Relaxed structures: amorphous Sb38As25Se37

A learned potential made each cell by melting and quenching, and DFT then relaxed it at 0 K.

A cell of the glass, with its volume free (As25Sb37Se36), relaxed in r2SCAN+rVV10:
98
Lattice="14.156 0 0 0 14.156 0 0 0 14.156" pbc="T T T"
As 11.562 0.185 0.129
Sb 7.418 5.413 0.497
Sb 3.682 11.426 0.466
Se 9.293 13.865 0.573
Sb 13.668 12.725 0.706
As 9.321 7.977 0.837
Sb 11.437 6.285 1.075
Sb 7.511 11.483 1.106
As 12.186 2.317 1.215
Se 9.119 3.473 1.201
Se 3.358 6.484 1.216
As 1.684 9.912 1.425
Sb 0.474 1.258 1.5
As 9.961 10.28 1.508
As 5.887 9.364 1.819
Sb 3.899 1.43 1.859
Se 13.218 7.875 2.091
Se 6.294 0.601 2.496
Sb 3.44 8.421 2.846
Se 2.774 13.319 2.769
Se 6.605 5.743 2.99
Se 13.398 11.728 3.095
Sb 7.655 8.04 3.362
Se 10.715 5.499 3.564
Se 0.138 4.333 3.836
Se 7.528 11.707 3.963
Sb 0.917 0.457 4.214
Sb 11.01 11.759 4.162
Se 10.153 1.066 4.307
Sb 8.039 2.685 4.44
Sb 12.966 6.542 4.353
Sb 3.283 2.06 4.602
Sb 2.55 4.82 4.698
Sb 5.655 13.348 4.659
Se 10.724 9.223 4.826
Se 2.662 11.354 5.295
Se 5.941 8.563 5.515
Sb 0.396 9.954 5.632
Se 1.806 7.712 5.749
Se 5.692 4.547 5.903
Sb 11.755 2.916 6.22
As 9.417 4.254 6.213
Se 6.974 1.051 6.329
Se 12.165 12.451 6.505
Sb 9.414 14.055 6.663
Sb 7.635 10.27 6.8
Sb 11.789 8.636 7.134
Se 2.126 4.369 7.317
Sb 3.771 10.249 7.349
Sb 8.852 7.011 7.413
Sb 5.953 6.663 7.556
Se 5.731 11.948 7.569
Sb 4.434 3.168 7.717
Se 12.609 4.943 7.846
As 10.743 10.984 7.903
As 1.892 13.641 8.089
As 10.599 1.68 8.326
Sb 1.064 7.329 8.265
As 0.277 10.024 8.299
As 8.72 3.351 8.425
As 13.664 0.134 8.751
Se 7.71 8.89 9.018
As 2.159 11.424 9.154
Se 8.399 13.216 9.473
Se 5.727 4.599 9.657
Sb 9.873 5.515 9.673
Se 3.212 7.824 9.695
Se 3.215 0.56 9.843
As 0.402 2.167 9.866
As 12.778 3.882 10.021
As 11.637 11.141 10.204
Sb 6.948 1.053 10.304
Sb 13.01 8.684 10.735
As 2.349 4.115 10.824
As 13.351 12.913 10.793
As 0.291 5.52 11.076
Sb 4.135 12.585 11.085
Sb 4.188 5.963 11.291
Se 8.074 6.349 11.497
Sb 11.325 0.404 11.557
Se 8.669 2.411 11.723
Sb 9.637 12.229 11.783
Se 0.375 10.061 12.182
As 0.221 1.622 12.312
Sb 9.528 8.413 12.29
Se 11.959 6.952 12.45
Se 5.938 14.056 12.421
Sb 3.908 9.438 12.511
Se 7.223 9.988 12.797
Se 2.381 12.974 12.955
As 1.985 3.235 13.102
As 12.52 3.188 13.079
As 0.107 4.909 13.488
Sb 1.65 8.024 13.658
As 5.869 8.188 13.811
Se 11.298 10.779 13.785
Sb 7.499 1.893 14.018
Se 5.515 3.814 13.964

A cell of the glass, with its volume free (As25Sb39Se38), relaxed in r2SCAN+rVV10:
102
Lattice="14.6347 0 0 0 14.6347 0 0 0 14.6347" pbc="T T T"
Sb 12.125 1.324 0.14
Se 9.437 13.806 0.062
Sb 13.017 11.258 0.174
Se 1.023 11.62 0.425
Se 3.311 0.348 0.64
Se 14.43 2.569 0.649
Se 6.326 6.411 0.619
Se 6.943 2.471 1.023
Sb 7.078 13.418 0.977
Sb 3.797 6.514 1.282
Sb 0.872 14.117 1.291
Sb 13.242 4.779 1.517
Se 13.108 9.125 1.685
Se 9.577 9.253 2.065
Se 0.539 6.265 2.238
Se 3.65 4.124 2.383
Se 12.611 13.333 2.762
Sb 6.599 4.172 2.999
Sb 10.108 6.866 3.041
Sb 7.183 9.756 3.053
Sb 2.616 9.565 3.267
Sb 8.533 12.28 3.286
Se 9.307 3.665 3.596
Se 4.285 7.585 3.638
Se 1.645 13.936 3.74
Se 4.332 11.406 3.904
As 7.929 1.154 4.186
Se 0.431 3.234 4.409
Sb 2.105 5.18 4.351
Sb 14.131 10.819 4.355
Se 6.577 13.63 4.513
Se 8.093 6.806 4.691
Sb 13.851 14.48 4.666
Se 5.929 2.366 4.769
Se 11.939 7.338 4.848
Sb 11.447 9.854 5.124
As 8.087 9.093 5.461
Se 1.298 9.164 5.46
Sb 2.017 1.984 6.129
Sb 9.178 3.864 6.219
Se 11.725 3.389 6.253
Se 3.653 3.947 6.363
Se 13.822 12.47 6.383
Sb 10.773 0.07 6.505
Sb 4.708 11.18 6.501
As 9.418 12.321 6.523
As 8.44 1.291 6.557
Sb 5.722 8.517 6.578
Sb 6.917 13.123 7.085
Se 11.34 9.371 7.731
As 0.354 3.016 7.954
Sb 14.196 8.273 7.958
As 13.943 0.8 8.163
Sb 1.824 11.96 8.274
Se 3.455 0.218 8.542
As 1.619 6.528 8.623
Se 6.246 5.698 8.656
Sb 12.056 4.066 8.768
As 3.267 8.298 8.909
Se 6.693 9.204 8.925
Sb 9.97 11.279 8.904
As 10.537 0.266 9.172
Sb 8.715 6.474 9.289
Se 0.019 10.435 9.41
Se 9.531 3.962 9.534
Sb 3.621 4.312 9.463
Sb 5.235 1.837 9.565
As 11.958 12.966 9.686
Sb 1.173 14.326 9.84
As 12.43 1.639 9.926
Se 12.934 7.306 10.011
As 1.545 2.778 10.064
As 5.361 7.487 10.066
As 3.893 11.425 10.16
As 7.41 12.964 11.026
Sb 0.592 6.575 11.075
Sb 2.305 9.525 11.156
As 0.04 3.983 11.538
Se 3.623 5.383 11.891
As 7.847 6.829 11.863
As 10.218 7.555 12.023
Sb 7.33 10.458 12.066
As 11.345 12.96 12.118
Sb 9.208 0.016 12.183
As 5.16 1.56 12.197
As 3.531 12.795 12.165
As 7.958 4.412 12.351
Se 9.864 9.98 12.412
Se 13.305 9.741 12.715
As 5.738 13.824 12.683
Sb 2.57 1.247 12.933
Se 11.25 2.933 12.921
Se 13.188 14.394 12.944
Se 4.016 8.875 13.207
Sb 1.887 4.069 13.489
As 13.011 5.964 13.727
Sb 5.787 4.139 13.941
As 10.777 6.822 14.295
Sb 3.897 11.161 14.323
Sb 9.647 4.355 14.414
Sb 14.541 8.083 14.398
Se 6.675 10.946 14.594

A cell of the glass, with its volume free (As25Sb37Se36), relaxed in r2SCAN+rVV10:
98
Lattice="14.1294 0 0 0 14.1294 0 0 0 14.1294" pbc="T T T"
Sb 12.465 7.418 0.153
Sb 11.58 3.805 0.34
Sb 5.63 7.565 0.329
Se 7.935 6.447 0.794
Se 9.28 2.613 0.947
As 5.458 3.084 1.024
As 6.212 0.737 1.241
As 0.931 12.554 1.174
Sb 10.977 11.676 1.258
Se 8.35 12.146 1.381
Sb 2.087 8.561 1.743
As 4.583 11.552 2.026
As 3.996 13.997 1.973
Se 11.521 5.766 2.061
Se 13.665 8.68 2.223
Sb 1.09 1.388 2.62
Sb 9.164 8.136 2.728
As 2.276 11.072 2.683
Se 2.352 3.609 2.861
Se 6.806 9.253 3.122
As 6.515 3.807 3.167
Se 12.873 2.326 3.265
As 8.958 4.491 3.287
Se 4.965 5.604 3.447
Sb 10.229 0.218 3.626
Sb 0.367 4.885 4.14
Se 8.088 12.975 4.287
Se 10.573 10.022 4.366
As 13.785 12.464 4.415
As 5.97 2.09 4.864
Se 2.07 6.899 4.857
Sb 5.99 7.511 4.909
As 1.276 0.113 5.039
Sb 9.963 2.741 5.094
Sb 8.713 6.506 5.134
Sb 2.737 10.021 5.38
Sb 12.699 8.622 5.553
Se 11.696 13.273 5.57
Se 11.879 6.071 5.654
Se 4.35 12.124 5.674
As 4.098 3.457 5.793
Sb 13.342 1.579 6.003
As 9.03 9.793 6.194
As 7.665 3.192 6.314
As 0.39 11.033 6.324
Se 0.751 3.804 6.454
Sb 8.569 12.385 6.876
Se 5.27 5.046 7.27
Sb 5.995 10.924 7.28
Sb 2.319 6.544 7.397
Se 3.853 1.73 7.524
Sb 1.748 12.932 7.729
Se 3.384 8.949 7.778
Sb 10.971 8.973 7.874
Se 14.12 7.702 7.955
As 7.532 1.677 8.227
Sb 11.546 5.692 8.341
Se 12.023 11.249 8.408
Se 13.789 0.111 8.46
Se 11.741 3.045 8.488
Se 8.974 5.385 8.522
Sb 6.38 7.985 8.976
Sb 5.41 3.124 9.153
Sb 1.053 2.415 9.528
Sb 9.457 2.843 9.75
As 8.64 9.146 9.862
Sb 5.204 11.73 10.024
Se 10.489 0.155 10.056
Se 1.487 11.29 10.087
Sb 8.111 11.76 10.111
Sb 0.921 8.689 10.206
Se 2.79 0.82 10.671
Se 2.388 4.526 10.802
Sb 7.112 5.898 10.853
As 4.958 9.179 10.891
Sb 11.538 11.186 10.978
Se 12.681 8.775 11.233
Sb 13.573 5.187 11.427
As 13.446 2.465 11.65
Sb 13.912 12.688 11.718
Se 6.969 1.853 11.789
As 8.532 7.929 12.074
Se 10.984 5.306 12.393
Sb 10.071 0.803 12.496
Sb 3.118 2.684 12.472
Se 5.039 5.827 12.594
As 6.664 9.371 12.737
As 5.936 0.051 12.987
Sb 8.199 12.72 12.964
Sb 2.329 9.575 13.178
Se 0.767 2.309 13.539
Sb 7.487 3.953 13.577
Se 0.47 5.934 13.701
Se 10.536 9.901 13.667
As 0.077 10.898 13.699
As 4.172 11.501 13.672
Se 11.956 13.707 13.91
As 2.765 13.515 13.964

A cell of the glass, with its volume free (As25Sb39Se38), relaxed in r2SCAN+rVV10:
102
Lattice="14.3854 0 0 0 14.3854 0 0 0 14.3854" pbc="T T T"
Se 7.987 12.224 0.162
Sb 7.106 6.473 0.284
Se 6.152 2.943 0.549
As 11.794 12.935 0.777
As 13.163 4.112 1.048
Sb 11.747 6.41 1.003
As 3.217 6.737 1.025
As 11.303 2.413 1.075
Se 8.652 8.398 1.239
Sb 4.383 11.683 1.192
Se 14.029 7.81 1.293
As 12.995 0.598 1.385
Sb 1.596 1.846 1.401
Se 8.838 0.492 2.082
Sb 3.587 3.693 2.321
Se 4.039 8.528 2.368
Sb 11.805 10.423 2.402
As 1.778 5.59 2.713
As 6.397 5.832 2.824
Se 2.306 14.161 2.81
Sb 6.885 2.088 2.874
Se 6.171 11.383 3.114
As 8.313 4.316 3.297
Sb 1.345 9.874 3.399
Se 13.815 11.769 3.393
As 13.123 4.354 3.524
Sb 7.708 8.038 3.635
Se 9.594 11.247 3.606
As 12.749 0.518 3.833
Sb 11 2.64 3.758
As 0.12 2.341 3.928
Se 11.942 8.653 4.39
Sb 9.49 13.715 4.38
As 4.16 3.078 4.826
Sb 3.001 6.728 4.796
Sb 3.507 0.446 5.009
Sb 6.584 13.707 4.965
Sb 9.808 6.539 5.141
Sb 4.866 10.236 5.135
Se 2.606 11.515 5.075
Se 0.809 8.08 5.352
As 8.219 4.431 5.776
Sb 5.848 5.62 5.959
As 2.569 4.35 6.273
As 12.264 10.148 6.27
Se 7.05 1.327 6.742
Sb 14.246 2.531 6.697
Sb 13.014 6.133 6.779
Sb 9.681 10.655 6.838
As 6.279 11.839 6.872
Se 12.543 0.5 7.019
Se 1.825 0.815 7.128
Se 6.516 7.953 7.081
Sb 0.132 12.958 7.097
Sb 9.1 7.854 7.619
Se 4.386 4.571 7.896
As 12.445 8.435 8.047
Se 4.436 12.906 7.98
Sb 9.979 3.247 8.054
As 0.769 6.088 8.502
Sb 9.451 13.981 8.5
As 0.504 8.575 8.553
Se 3.697 9.373 8.748
Sb 5.564 0.728 8.77
Se 11.481 5.293 8.844
Se 10.626 11.686 9.135
Se 7.878 4.198 9.338
Se 0.474 12.395 9.444
Sb 11.388 1.445 9.799
Sb 0.165 2.566 10.008
Sb 5.691 8.182 10.07
Se 7.242 10.343 10.103
Se 7.538 14.151 10.238
Se 2.723 2.964 10.457
Sb 13.667 5.272 10.66
Sb 9.528 9.188 10.677
Sb 3.052 5.499 10.94
Sb 2.596 10.264 10.937
Se 0.379 8.8 10.954
Sb 6.517 2.901 11.242
As 12.649 13.649 11.717
Sb 9.904 5.567 11.867
Se 10.987 2.786 12.037
Se 8.026 7.518 11.983
Se 5.383 5.075 12.137
Se 5.017 12.367 12.196
Se 4.09 8.542 12.308
As 2.024 14.178 12.311
As 9.209 12.364 12.47
Sb 14.188 1.306 12.625
Se 10.481 10.387 12.843
Se 11.837 7.072 12.888
Se 1.307 5.358 13.028
As 10.741 14.13 13.293
Sb 13.46 11.676 13.396
Sb 8.377 2.413 13.472
Sb 6.147 10.448 13.624
Se 3.418 1.23 13.651
As 1.365 7.644 13.945
Se 1.408 12.674 14.103
Sb 5.654 13.961 14.166
As 9.199 4.815 14.317

A cell of the glass, with its volume free (As25Sb37Se36), relaxed in r2SCAN+rVV10:
98
Lattice="14.1865 0 0 0 14.1865 0 0 0 14.1865" pbc="T T T"
Se 7.152 6.865 0.151
Sb 1.151 10.865 0.167
Sb 9.417 12 0.396
As 11.658 5.544 0.657
Sb 3.05 2.9 0.871
Se 12.34 2.294 1.01
As 5.739 2.582 1.081
Se 3.391 5.456 1.096
Se 6.941 11.149 1.137
As 8.841 8.288 1.202
Sb 6.306 13.974 1.341
Se 11.377 10.386 1.375
Sb 9.198 3.026 1.643
Sb 12.451 13.934 1.609
Se 0.866 13.933 1.756
As 0.742 7.698 2.072
Sb 4.379 8.433 2.241
As 6.931 4.291 2.438
Se 9.071 0.532 2.506
As 0.101 10.044 2.52
As 12.742 6.593 2.633
Sb 3.856 11.278 2.695
As 14.022 4.6 3.332
As 8.468 6.955 3.296
As 12.429 2.728 3.408
As 2.481 2.731 3.548
Se 4.358 1.071 3.571
As 6.691 8.681 3.622
As 10.442 4.207 3.653
Sb 3.854 5.099 3.689
Sb 2.345 7.484 4.234
As 1.724 10.809 4.256
Sb 1.061 13.43 4.314
Se 9.457 11.513 4.366
Se 5.588 11.623 4.598
Sb 6.808 3.181 4.875
Sb 11.837 10.618 4.907
Sb 9.791 14.061 5.013
As 9.881 8.1 5.094
Se 12.839 13.178 5.204
Se 9.385 2.936 5.462
Sb 4.768 13.811 5.767
Sb 13.778 5.362 5.911
Sb 5.789 7.616 5.863
Se 7.108 5.393 6.289
Se 7.387 13.763 6.342
Se 13.775 2.816 6.489
As 8.022 8.973 6.579
Sb 10.909 6.148 6.693
As 3.166 5.205 6.89
Sb 2.18 2.719 7.027
Se 0.607 8.302 7.2
Sb 1.057 10.886 7.436
As 11.955 10.63 7.575
Se 3.52 10.283 7.822
Se 10.761 0.563 8.013
Se 1.979 13.733 7.999
Sb 7.991 1.526 8.197
As 9.609 10.988 8.231
Se 5.204 1.952 8.31
As 8.245 7.523 8.553
Sb 11.988 8.139 8.576
Sb 5.078 4.515 8.686
Sb 2.073 6.805 8.868
Sb 4.248 12.452 9.041
As 5.903 8.293 9.156
Se 14.168 5.287 9.253
Sb 11.083 3.545 9.606
Sb 1.254 3.061 9.757
As 9.695 9.049 9.784
Se 6.47 10.55 9.752
Sb 10.279 13.045 9.896
Sb 0.12 13.906 9.87
Se 8.421 3.743 10.041
Se 7.791 13.896 10.054
Se 0.519 11.264 10.306
Se 3.263 4.359 10.733
Se 11.196 5.878 11.016
Se 5.924 6.88 11.123
Se 3.088 9.128 11.206
Se 11.973 2.317 11.571
Sb 2.761 11.912 11.578
Se 1.724 0.313 11.744
Sb 5.706 0.979 12.038
Se 13.742 7.791 12.146
Se 9.071 10.65 12.38
As 8.875 6.258 12.476
Sb 6.499 11.075 12.526
Sb 13.216 5.197 12.557
Sb 8.746 3.516 12.673
As 6.017 3.544 12.999
Sb 5.197 8.478 13
Sb 1.803 8.158 13.341
Sb 12.614 10.72 13.275
Se 12.085 13.331 13.269
Se 7.837 0.198 13.416
As 10.563 7.453 13.829
Se 4.218 14.005 13.875

A cell of the glass, with its volume free (As25Sb39Se38), relaxed in r2SCAN+rVV10:
102
Lattice="14.3482 0 0 0 14.3482 0 0 0 14.3482" pbc="T T T"
Se 12.668 2.329 0.044
Sb 10.86 12.209 0.142
Se 4.311 12.624 0.091
Sb 10.153 2.545 0.232
As 12.139 6.205 0.451
Se 0.619 8.608 0.493
Se 4.987 1.968 0.598
As 7.362 9.238 0.804
As 2.644 10.988 0.763
Se 7.688 4.991 1.243
Se 11.077 9.701 1.167
Sb 0.45 12.564 1.204
Se 3.954 6.987 1.26
Sb 2.026 2.588 1.472
Se 7.822 14.06 1.587
Sb 0.086 6.409 1.83
As 11.924 13.738 2.143
Se 6.404 10.713 2.456
Sb 5.779 0.765 2.859
Se 10.641 4.472 2.946
Sb 9.791 0.861 3.059
Se 0.107 3.379 3.197
As 3.273 10.27 3.178
As 3.716 4.275 3.365
Sb 10.46 7.103 3.424
Sb 5.329 6.506 3.535
As 12.143 11.674 3.511
Se 7.21 2.806 3.626
As 9.66 11.579 3.577
Se 1.549 0.044 3.736
Se 13.048 7.428 3.825
Se 1.021 10.301 4.195
Se 4.024 12.293 4.269
Sb 13.572 1.055 4.384
Sb 6.795 9.373 4.719
Sb 1.826 5.513 4.816
As 9.449 9.594 5.022
Sb 12.047 4.509 5.131
Se 3.509 7.553 5.07
As 9.471 13.403 5.225
As 3.863 2.689 5.28
Se 7.059 13.73 5.38
Sb 1.354 12.497 5.521
Se 12.93 12.743 5.585
Se 10.635 2.364 5.836
Se 6.752 5.482 6.022
Se 10.437 6.463 5.969
Sb 6.439 2.898 6.133
Sb 5.799 11.603 6.306
Se 14.244 1.525 6.907
Se 2.768 4.111 6.886
Sb 13.213 9.159 7.056
Sb 10.288 11.031 7.165
Sb 11.863 0.79 7.752
Sb 9.404 4.254 7.983
As 0.589 7.277 8.015
Se 5.835 8.607 8.07
Sb 3.11 1.114 8.228
Sb 2.286 9.376 8.186
Sb 5.946 6.042 8.462
As 8.04 11.386 8.456
Se 8.466 0.537 8.638
Sb 12.238 4.596 8.593
Se 11.137 8.897 8.621
As 0.183 10.99 8.555
Se 4.468 13.315 9.065
As 5.077 2.691 9.225
Se 8.287 5.987 9.627
Se 11.758 12.725 9.71
As 12.154 2.293 9.959
Sb 7.622 9.248 9.995
Sb 6.273 0.492 10.124
Se 1.54 1.786 10.222
Se 3.042 5.439 10.158
Sb 9.492 2.523 10.323
As 14.167 7.608 10.301
Sb 9.32 12.736 10.45
Sb 11.678 6.57 10.578
As 13.681 10.053 10.644
As 3.096 9.222 10.775
As 1.744 12.718 11.068
Sb 3.428 3.182 11.415
Se 6.001 10.768 11.466
Sb 1.986 7.051 11.88
Se 9.723 10.318 11.969
As 1.372 10.495 12.028
Sb 13.809 13.962 12.023
Se 6.963 3.178 12.214
Se 6.614 6.824 12.44
As 10.159 4.431 12.476
Sb 12.823 4.583 12.801
As 3.149 13.959 12.785
Se 9.73 0.487 12.945
Sb 7.033 0.727 13.28
Sb 7.755 11.276 13.369
As 13.27 11.78 13.436
Sb 12.602 8.642 13.703
Sb 8.961 6.471 13.832
Se 1.575 4.193 13.892
Sb 5.106 8.551 13.873
As 1.182 0.337 14.081
Sb 5.586 4.533 14.06
